Relaxed surfaces of ScHf2N3 (P-3m1)

Miller indices refer to the conventional cell with roughly a = 3.2 Å, c = 7.8 Å. A slab's termination, or an adsorbate's site, needn't be the most stable one. Unless it was free, the lattice is the bulk crystal's, which may come from another functional.

A (0001) slab with F added as an adsorbate (FHf8N12Sc4), relaxed in RPBE with the first 14 atoms held:
25
Lattice="3.2252 5.5862 0 -3.2252 5.5862 0 0 0 22.9119" pbc="T T F"
Sc 0 5.421 6.466
Sc 0 11.007 6.466
N -1.613 6.414 7.559
N 1.613 6.414 7.559
N 0 3.811 7.715
N 0 9.397 7.715
Hf 0 1.883 8.765
Hf 0 7.469 8.765
Hf -1.613 4.627 8.936
Hf 1.613 4.627 8.936
N 0 0.044 10.227
N 0 5.63 10.227
N -1.613 8.336 10.185
N 1.613 8.336 10.185
Hf 0 3.75 11.453
Hf 0 9.335 11.502
Hf -1.601 6.494 11.649
Hf 1.601 6.494 11.649
N -1.603 4.567 12.694
N 1.603 4.567 12.694
N 0 1.952 12.805
N 0 7.553 12.883
Sc -1.531 2.958 13.959
Sc 1.531 2.957 13.958
F 0.001 3.203 15.409

A (0001) slab with F added as an adsorbate (FHf8N12Sc4), relaxed in RPBE with the first 14 atoms held:
25
Lattice="3.2252 5.5862 0 -3.2252 5.5862 0 0 0 22.9119" pbc="T T F"
Sc 0 5.421 6.466
Sc 0 11.007 6.466
N -1.613 6.414 7.559
N 1.613 6.414 7.559
N 0 3.811 7.715
N 0 9.397 7.715
Hf 0 1.883 8.765
Hf 0 7.469 8.765
Hf -1.613 4.627 8.936
Hf 1.613 4.627 8.936
N 0 0.044 10.227
N 0 5.63 10.227
N -1.613 8.336 10.185
N 1.613 8.336 10.185
Hf 0.004 3.755 11.475
Hf -0.004 9.341 11.475
Hf -1.613 6.49 11.641
Hf 1.613 6.486 11.648
N -1.613 4.562 12.721
N 1.613 4.579 12.675
N -0.016 1.961 12.871
N 0.016 7.547 12.871
Sc -1.613 2.924 13.904
Sc 1.613 2.938 13.958
F 1.613 3.156 15.879
